Relaxed structures: Pnma CaTiO3(010) on Cmcm Ta3N5(110)

2 cells of CaTiO3(010) on 1 of Ta3N5(110), with [100] along [1-10]; the film is strained by +0.6% and −4.2% in the plane and +1.5% along its normal. The learned potential PET-MAD placed the film on the substrate, for up to three pairs of terminations. DFT then relaxed up to 6 Å on each side of the interface, with the rest of the substrate held and the rest of the film rigid, and the same atoms of each slab alone.

The interface (20 Ca, 70 N, 60 O, 42 Ta and 20 Ti atoms), relaxed in r2SCAN+rVV10:
212
Lattice="5.4743 0 0 0 10.272 0 0 0 57.6" pbc="T T F"
N 0.017 5.902 7.211
N 0.022 9.509 7.213
N 0.725 2.568 7.514
Ta 0.86 7.705 7.747
Ta 1.366 0.642 7.932
Ta 1.364 4.5 7.931
N 2.427 9.009 8.049
N 2.422 6.398 8.054
N 3.302 1.212 8.414
N 3.303 3.927 8.409
Ta 4.069 5.758 8.69
Ta 4.071 9.65 8.691
Ta 4.644 2.568 8.966
N 5.16 7.705 9.238
N 0.367 0.751 9.5
N 0.366 4.384 9.499
N 3.914 5.898 10.805
N 3.913 9.512 10.804
N 4.569 2.568 11.06
Ta 4.955 7.702 11.264
Ta 0.092 0.607 11.492
Ta 0.092 4.526 11.492
N 0.919 6.36 11.845
N 0.922 9.046 11.845
N 1.83 1.224 12.112
N 1.83 3.912 12.112
Ta 2.659 5.753 12.426
Ta 2.659 9.655 12.426
Ta 3.265 2.568 12.655
N 3.649 7.704 12.8
N 4.333 0.757 13.059
N 4.333 4.379 13.059
N 2.53 5.893 14.448
N 2.53 9.515 14.448
N 3.214 2.568 14.707
Ta 3.597 7.704 14.852
Ta 4.203 0.617 15.081
Ta 4.203 4.519 15.081
N 5.033 6.36 15.395
N 5.033 9.048 15.395
N 0.459 1.224 15.736
N 0.459 3.912 15.736
Ta 1.289 5.753 16.049
Ta 1.289 9.655 16.049
Ta 1.895 2.568 16.279
N 2.278 7.704 16.424
N 2.962 0.757 16.682
N 2.962 4.379 16.682
N 1.159 5.893 18.071
N 1.159 9.515 18.071
N 1.843 2.568 18.33
Ta 2.226 7.704 18.475
Ta 2.832 0.617 18.704
Ta 2.832 4.519 18.704
N 3.662 6.36 19.018
N 3.662 9.048 19.018
N 4.563 1.224 19.359
N 4.563 3.912 19.359
Ta 5.392 5.753 19.673
Ta 5.392 9.655 19.673
Ta 0.524 2.568 19.902
N 0.907 7.704 20.047
N 1.591 0.757 20.306
N 1.591 4.379 20.306
N 5.263 5.893 21.695
N 5.263 9.515 21.695
N 0.472 2.568 21.953
Ta 0.856 7.704 22.099
Ta 1.462 0.617 22.328
Ta 1.462 4.519 22.328
N 2.291 6.36 22.642
N 2.291 9.048 22.642
N 3.192 1.224 22.982
N 3.192 3.912 22.982
Ta 4.021 5.753 23.296
Ta 4.021 9.655 23.296
Ta 4.627 2.568 23.525
N 5.011 7.704 23.671
N 0.221 0.757 23.929
N 0.221 4.379 23.929
N 3.892 5.893 25.318
N 3.892 9.515 25.318
N 4.576 2.568 25.577
Ta 4.959 7.704 25.722
Ta 0.091 0.617 25.951
Ta 0.091 4.519 25.951
N 0.908 6.36 26.265
N 0.922 9.053 26.27
N 1.832 1.234 26.572
N 1.816 3.9 26.581
Ta 2.636 5.716 26.883
Ta 2.655 9.678 26.916
Ta 3.284 2.526 27.15
N 3.62 7.718 27.272
N 4.311 4.348 27.533
N 4.35 0.782 27.609
N 2.541 5.839 28.871
N 2.477 9.593 28.927
N 3.142 2.526 29.232
Ta 3.579 7.706 29.283
Ta 4.175 4.533 29.525
Ta 4.054 0.642 29.753
N 4.988 9.125 29.767
N 0.472 3.865 29.95
N 4.937 6.342 30.074
Ta 1.34 5.808 30.503
Ta 1.276 9.462 30.538
N 2.089 7.655 30.576
Ta 1.756 2.639 30.726
N 0.109 1.256 30.965
N 2.843 4.403 31.049
N 2.684 0.591 31.242
O 1.197 5.919 32.546
O 0.98 8.85 32.504
O 1.39 3.094 32.641
O 3.79 8.3 32.826
Ti 5.466 1.769 32.98
Ti 2.916 4.486 32.98
Ti 5.353 7.339 33.017
O 4.143 3.174 33.107
Ti 2.756 9.809 33.153
O 4.086 5.835 33.34
O 4.196 0.563 33.648
O 1.415 0.817 33.707
Ca 0.096 4.604 34.697
O 0.13 7.43 34.809
O 2.404 4.386 34.911
Ca 2.899 2.059 35.005
Ca 2.895 7.027 34.975
O 2.549 9.24 35.011
O 5.435 2.394 35.076
Ca 0.201 9.752 35.11
O 4.362 5.603 36.493
O 4.293 0.481 36.637
O 1.601 0.979 36.65
O 1.642 6.191 36.718
Ti 5.409 2.035 36.867
Ti 2.618 4.59 36.914
Ti 2.669 9.733 36.906
Ti 5.42 7.087 36.968
O 3.854 8.15 37.15
O 3.787 3.075 37.171
O 1.053 8.687 37.212
O 1.097 3.565 37.262
O 0.06 1.624 38.838
Ca 2.416 2.073 38.838
Ca 5.151 4.501 38.836
O 2.793 4.944 38.837
O 0.06 6.76 38.838
Ca 2.416 7.209 38.838
Ca 5.151 9.637 38.836
O 2.793 10.08 38.837
O 3.808 3.038 40.464
O 1.072 3.538 40.463
O 3.808 8.174 40.464
O 1.072 8.674 40.463
Ti 5.421 2.006 40.769
Ti 2.686 4.576 40.77
Ti 5.421 7.142 40.769
Ti 2.686 9.712 40.77
O 4.3 0.472 41.075
O 1.563 0.974 41.078
O 4.3 5.608 41.075
O 1.563 6.11 41.078
Ca 2.954 1.941 42.703
O 5.309 2.387 42.703
O 2.578 4.205 42.703
Ca 0.22 4.646 42.703
Ca 2.954 7.077 42.703
O 5.309 7.523 42.703
O 2.578 9.341 42.703
Ca 0.22 9.783 42.703
O 4.3 0.472 44.331
O 1.562 0.972 44.329
O 4.3 5.608 44.331
O 1.562 6.109 44.329
Ti 5.422 2.005 44.637
Ti 2.685 4.575 44.636
Ti 5.422 7.141 44.637
Ti 2.685 9.711 44.636
O 3.809 3.039 44.944
O 1.073 3.538 44.945
O 3.809 8.175 44.944
O 1.073 8.674 44.945
O 0.053 1.646 46.547
Ca 2.408 2.062 46.534
Ca 5.146 4.517 46.534
O 2.791 4.935 46.547
O 0.053 6.782 46.547
Ca 2.408 7.199 46.534
Ca 5.146 9.653 46.534
O 2.791 10.071 46.547
O 3.756 2.999 48.228
O 1.02 3.581 48.228
O 3.756 8.135 48.228
O 1.02 8.717 48.228
Ti 5.454 2.003 48.524
Ti 2.718 4.577 48.523
Ti 5.454 7.139 48.524
Ti 2.718 9.713 48.523
O 4.327 0.437 48.746
O 1.59 1.009 48.748
O 4.327 5.573 48.746
O 1.59 6.145 48.748
Ca 2.98 2.039 50.243
Ca 0.244 4.542 50.24
Ca 2.98 7.176 50.243
Ca 0.244 9.678 50.24
O 5.295 2.29 50.412
O 2.561 4.294 50.413
O 5.295 7.426 50.412
O 2.561 9.43 50.413

The strained slab of Pnma CaTiO3(010) alone (20 Ca, 60 O and 20 Ti atoms), relaxed in r2SCAN+rVV10:
100
Lattice="5.4743 0 0 0 10.272 0 0 0 30.72" pbc="T T F"
O 3.816 3.043 6.535
O 1.079 3.518 6.534
O 3.816 8.18 6.534
O 1.079 8.655 6.536
Ti 0.045 2.104 6.931
Ti 2.781 4.458 6.931
Ti 0.044 7.24 6.931
Ti 2.782 9.595 6.931
O 4.189 0.537 7.124
O 1.452 0.889 7.124
O 4.188 5.673 7.124
O 1.45 6.025 7.124
Ca 2.945 1.873 8.65
Ca 2.943 7.009 8.648
Ca 0.206 4.69 8.65
Ca 0.207 9.825 8.65
O 5.333 2.413 8.761
O 2.595 4.149 8.761
O 5.332 7.549 8.761
O 2.596 9.285 8.761
O 4.321 0.46 10.362
O 1.584 0.966 10.361
O 4.321 5.596 10.362
O 1.584 6.102 10.36
Ti 5.386 1.992 10.7
Ti 2.649 4.572 10.699
Ti 5.386 7.128 10.7
Ti 2.649 9.708 10.699
O 3.833 3.037 11.015
O 1.095 3.525 11.015
O 3.833 8.173 11.016
O 1.095 8.661 11.014
O 0.061 1.62 12.605
Ca 2.416 2.069 12.605
Ca 5.152 4.497 12.604
O 2.794 4.94 12.604
O 0.061 6.756 12.605
Ca 2.416 7.205 12.605
Ca 5.152 9.633 12.604
O 2.794 10.076 12.604
O 3.808 3.034 14.231
O 1.073 3.534 14.23
O 3.808 8.17 14.231
O 1.073 8.67 14.23
Ti 5.422 2.002 14.537
Ti 2.687 4.571 14.538
Ti 5.422 7.138 14.537
Ti 2.687 9.707 14.538
O 4.301 0.468 14.843
O 1.564 0.97 14.845
O 4.301 5.604 14.843
O 1.564 6.106 14.845
Ca 2.954 1.936 16.471
O 5.31 2.382 16.471
O 2.579 4.201 16.471
Ca 0.221 4.642 16.47
Ca 2.954 7.072 16.471
O 5.31 7.518 16.471
O 2.579 9.337 16.471
Ca 0.221 9.778 16.47
O 4.301 0.468 18.098
O 1.563 0.968 18.096
O 4.301 5.604 18.098
O 1.563 6.104 18.096
Ti 5.423 2.001 18.405
Ti 2.686 4.571 18.403
Ti 5.423 7.137 18.405
Ti 2.686 9.707 18.403
O 3.809 3.035 18.711
O 1.073 3.534 18.712
O 3.809 8.171 18.711
O 1.073 8.67 18.712
O 0.054 1.641 20.315
Ca 2.409 2.058 20.301
Ca 5.147 4.512 20.301
O 2.792 4.931 20.315
O 0.054 6.777 20.315
Ca 2.409 7.194 20.301
Ca 5.147 9.648 20.301
O 2.792 10.067 20.315
O 3.757 2.995 21.995
O 1.02 3.576 21.995
O 3.757 8.131 21.995
O 1.02 8.713 21.995
Ti 5.455 1.999 22.291
Ti 2.719 4.572 22.29
Ti 5.455 7.135 22.291
Ti 2.719 9.708 22.29
O 4.327 0.433 22.514
O 1.591 1.005 22.516
O 4.327 5.569 22.514
O 1.591 6.141 22.516
Ca 2.98 2.035 24.011
Ca 0.245 4.537 24.007
Ca 2.98 7.171 24.011
Ca 0.245 9.673 24.007
O 5.296 2.286 24.179
O 2.562 4.29 24.18
O 5.296 7.422 24.179
O 2.562 9.426 24.18

The interface (20 Ca, 70 N, 60 O, 42 Ta and 20 Ti atoms), relaxed in r2SCAN+rVV10:
212
Lattice="5.4743 0 0 0 10.272 0 0 0 57.6" pbc="T T F"
N 0.017 5.902 7.063
N 0.022 9.509 7.066
N 0.725 2.568 7.367
Ta 0.86 7.705 7.599
Ta 1.366 0.642 7.785
Ta 1.364 4.5 7.784
N 2.422 6.398 7.907
N 2.427 9.009 7.902
N 3.302 1.212 8.266
N 3.303 3.927 8.262
Ta 4.069 5.758 8.543
Ta 4.071 9.65 8.544
Ta 4.644 2.568 8.819
N 5.16 7.705 9.091
N 0.367 0.751 9.353
N 0.366 4.384 9.352
N 3.914 5.898 10.657
N 3.913 9.512 10.657
N 4.569 2.568 10.913
Ta 4.955 7.702 11.117
Ta 0.092 0.607 11.345
Ta 0.092 4.526 11.345
N 0.919 6.36 11.698
N 0.922 9.046 11.698
N 1.83 1.224 11.965
N 1.83 3.912 11.965
Ta 2.659 5.753 12.279
Ta 2.659 9.655 12.279
Ta 3.265 2.568 12.508
N 3.649 7.704 12.653
N 4.333 0.757 12.912
N 4.333 4.379 12.912
N 2.53 5.893 14.301
N 2.53 9.515 14.301
N 3.214 2.568 14.559
Ta 3.597 7.704 14.704
Ta 4.203 0.617 14.934
Ta 4.203 4.519 14.934
N 5.033 6.36 15.248
N 5.033 9.048 15.248
N 0.459 1.224 15.588
N 0.459 3.912 15.588
Ta 1.289 5.753 15.902
Ta 1.289 9.655 15.902
Ta 1.895 2.568 16.131
N 2.278 7.704 16.276
N 2.962 0.757 16.535
N 2.962 4.379 16.535
N 1.159 5.893 17.924
N 1.159 9.515 17.924
N 1.843 2.568 18.183
Ta 2.226 7.704 18.328
Ta 2.832 0.617 18.557
Ta 2.832 4.519 18.557
N 3.662 6.36 18.871
N 3.662 9.048 18.871
N 4.563 1.224 19.212
N 4.563 3.912 19.212
Ta 5.392 5.753 19.526
Ta 5.392 9.655 19.526
Ta 0.524 2.568 19.755
N 0.907 7.704 19.9
N 1.591 0.757 20.159
N 1.591 4.379 20.159
N 5.263 5.893 21.547
N 5.263 9.515 21.547
N 0.472 2.568 21.806
Ta 0.856 7.704 21.951
Ta 1.462 0.617 22.18
Ta 1.462 4.519 22.18
N 2.291 6.36 22.494
N 2.291 9.048 22.494
N 3.192 1.224 22.835
N 3.192 3.912 22.835
Ta 4.021 5.753 23.149
Ta 4.021 9.655 23.149
Ta 4.627 2.568 23.378
N 5.011 7.704 23.523
N 0.221 0.757 23.782
N 0.221 4.379 23.782
N 3.892 5.893 25.171
N 3.892 9.515 25.171
N 4.576 2.568 25.43
Ta 4.959 7.704 25.575
Ta 0.091 0.617 25.804
Ta 0.091 4.519 25.804
N 0.921 6.362 26.117
N 0.919 9.047 26.113
N 1.822 1.205 26.423
N 1.822 3.934 26.433
Ta 3.206 2.569 26.849
Ta 2.665 5.807 26.81
Ta 2.663 9.603 26.801
N 3.633 7.706 27.206
N 4.31 0.698 27.392
N 4.314 4.433 27.392
N 3.22 2.564 28.826
N 2.436 9.515 28.84
N 2.445 5.902 28.856
Ta 4.136 0.595 29.412
Ta 4.163 4.584 29.415
Ta 3.417 7.71 29.386
N 0.39 1.247 29.933
N 0.386 3.905 30.03
N 4.911 6.356 30.005
N 4.834 9.098 30.131
Ta 1.965 2.58 30.194
Ta 1.232 9.729 30.515
Ta 1.252 5.674 30.554
N 2.01 7.734 30.799
N 2.811 0.955 30.984
N 2.88 4.186 30.967
O 1.058 5.489 32.528
O 1.006 9.95 32.511
Ca 3.993 9.93 32.71
Ca 3.998 5.081 32.85
O 4.439 1.982 32.983
O 4.182 7.411 32.993
Ca 1.057 7.657 33.05
Ca 1.206 2.046 33.106
O 2.443 3.511 34.32
O 5.158 4.002 34.555
O 2.375 8.573 34.646
Ti 4.086 2.38 34.664
O 5.085 9.181 34.689
Ti 1.304 4.926 34.821
Ti 4.057 7.539 34.788
O 2.803 0.912 34.891
O 2.915 5.997 35.019
Ti 1.273 10.002 34.987
O 0.217 6.53 35.107
O 0.227 1.382 35.178
O 1.237 4.59 36.703
Ca 4.298 5.002 36.722
Ca 4.259 10.186 36.735
Ca 1.592 2.322 36.793
O 3.899 2.729 36.773
Ca 1.608 7.396 36.784
O 3.917 7.892 36.816
O 1.222 9.698 36.791
O 2.911 0.842 38.39
O 0.172 1.342 38.389
O 2.911 5.978 38.39
O 0.172 6.478 38.389
Ti 4.033 2.379 38.697
Ti 1.297 4.946 38.696
Ti 4.033 7.515 38.697
Ti 1.297 10.082 38.696
O 2.419 3.412 39.002
O 5.156 3.913 39.005
O 2.419 8.548 39.002
O 5.156 9.049 39.005
O 1.409 0.19 40.63
O 4.141 2.009 40.63
Ca 1.024 2.45 40.629
Ca 3.765 4.88 40.63
O 1.409 5.326 40.63
O 4.141 7.145 40.63
Ca 1.024 7.586 40.629
Ca 3.765 10.016 40.63
O 2.419 3.412 42.257
O 5.156 3.912 42.256
O 2.419 8.547 42.257
O 5.156 9.048 42.256
Ti 4.034 2.378 42.562
Ti 1.297 4.945 42.564
Ti 4.034 7.514 42.562
Ti 1.297 10.081 42.564
O 2.91 0.843 42.87
O 0.172 1.342 42.871
O 2.91 5.979 42.87
O 0.172 6.478 42.871
Ca 1.568 2.304 44.495
O 3.925 2.748 44.496
O 1.184 4.564 44.496
Ca 4.303 5.013 44.496
Ca 1.568 7.44 44.495
O 3.925 7.884 44.496
O 1.184 9.7 44.496
Ca 4.303 10.149 44.496
O 2.892 0.846 46.086
O 0.154 1.333 46.086
O 2.892 5.982 46.086
O 0.154 6.469 46.086
Ti 4.066 2.381 46.392
Ti 1.329 4.936 46.392
Ti 4.066 7.517 46.392
Ti 1.329 10.072 46.392
O 2.406 3.405 46.732
O 5.143 3.91 46.734
O 2.406 8.541 46.732
O 5.143 9.046 46.734
O 1.396 0.221 48.331
O 4.132 1.958 48.33
O 1.396 5.357 48.331
O 4.132 7.094 48.33
Ca 1.04 2.497 48.436
Ca 3.777 4.819 48.438
Ca 1.04 7.633 48.436
Ca 3.777 9.955 48.438
O 2.532 3.479 49.972
O 5.27 3.834 49.973
O 2.532 8.615 49.972
O 5.27 8.97 49.973
Ti 3.937 2.267 50.158
Ti 1.2 5.048 50.16
Ti 3.937 7.403 50.158
Ti 1.2 10.184 50.16
O 2.905 0.852 50.558
O 0.167 1.325 50.56
O 2.905 5.988 50.558
O 0.167 6.462 50.56

The strained slab of Pnma CaTiO3(010) alone (20 Ca, 60 O and 20 Ti atoms), relaxed in r2SCAN+rVV10:
100
Lattice="5.4743 0 0 0 10.272 0 0 0 30.72" pbc="T T F"
O 1.393 0.088 6.53
O 4.132 2.091 6.53
O 1.395 5.231 6.53
O 4.13 7.236 6.53
Ca 0.965 2.344 6.705
Ca 3.704 4.982 6.705
Ca 0.965 7.486 6.705
Ca 3.703 10.11 6.705
O 2.356 3.369 8.199
O 5.094 3.953 8.198
O 2.355 8.504 8.204
O 5.093 9.09 8.204
Ti 3.967 2.381 8.423
Ti 1.231 4.944 8.424
Ti 3.967 7.518 8.427
Ti 1.231 10.08 8.427
O 2.94 0.799 8.72
O 0.203 1.388 8.72
O 2.941 5.934 8.72
O 0.202 6.523 8.719
Ca 1.552 2.316 10.417
O 3.904 2.738 10.393
O 1.167 4.586 10.393
Ca 4.29 5.008 10.417
Ca 1.551 7.452 10.417
O 3.904 7.874 10.394
O 1.167 9.722 10.394
Ca 4.29 10.145 10.417
O 2.886 0.842 12.01
O 0.147 1.342 12.009
O 2.886 5.978 12.01
O 0.147 6.478 12.009
Ti 4.007 2.379 12.316
Ti 1.272 4.946 12.316
Ti 4.007 7.516 12.316
Ti 1.272 10.082 12.316
O 2.393 3.412 12.622
O 5.13 3.914 12.624
O 2.393 8.548 12.622
O 5.13 9.05 12.624
O 1.384 0.19 14.25
O 4.115 2.009 14.25
Ca 0.999 2.45 14.249
Ca 3.74 4.88 14.25
O 1.384 5.327 14.25
O 4.115 7.145 14.25
Ca 0.999 7.586 14.249
Ca 3.74 10.017 14.25
O 2.393 3.412 15.877
O 5.131 3.912 15.876
O 2.393 8.548 15.877
O 5.131 9.048 15.876
Ti 4.008 2.378 16.182
Ti 1.271 4.945 16.184
Ti 4.008 7.515 16.182
Ti 1.271 10.081 16.184
O 2.884 0.843 16.49
O 0.146 1.342 16.491
O 2.884 5.979 16.49
O 0.146 6.478 16.491
Ca 1.542 2.305 18.115
O 3.9 2.748 18.116
O 1.159 4.564 18.116
Ca 4.278 5.013 18.116
Ca 1.542 7.441 18.115
O 3.9 7.884 18.116
O 1.159 9.7 18.116
Ca 4.278 10.149 18.116
O 2.866 0.846 19.706
O 0.129 1.333 19.706
O 2.866 5.982 19.706
O 0.129 6.469 19.706
Ti 4.04 2.381 20.012
Ti 1.303 4.936 20.012
Ti 4.04 7.517 20.012
Ti 1.303 10.072 20.012
O 2.38 3.406 20.352
O 5.117 3.91 20.354
O 2.38 8.542 20.352
O 5.117 9.046 20.354
O 1.371 0.221 21.951
O 4.107 1.958 21.95
O 1.371 5.357 21.951
O 4.107 7.094 21.95
Ca 1.014 2.498 22.056
Ca 3.751 4.819 22.058
Ca 1.014 7.634 22.056
Ca 3.751 9.955 22.058
O 2.507 3.479 23.592
O 5.244 3.834 23.593
O 2.507 8.615 23.592
O 5.244 8.97 23.593
Ti 3.912 2.267 23.778
Ti 1.174 5.049 23.779
Ti 3.912 7.403 23.778
Ti 1.174 10.184 23.779
O 2.879 0.852 24.178
O 0.141 1.326 24.18
O 2.879 5.988 24.178
O 0.141 6.462 24.18
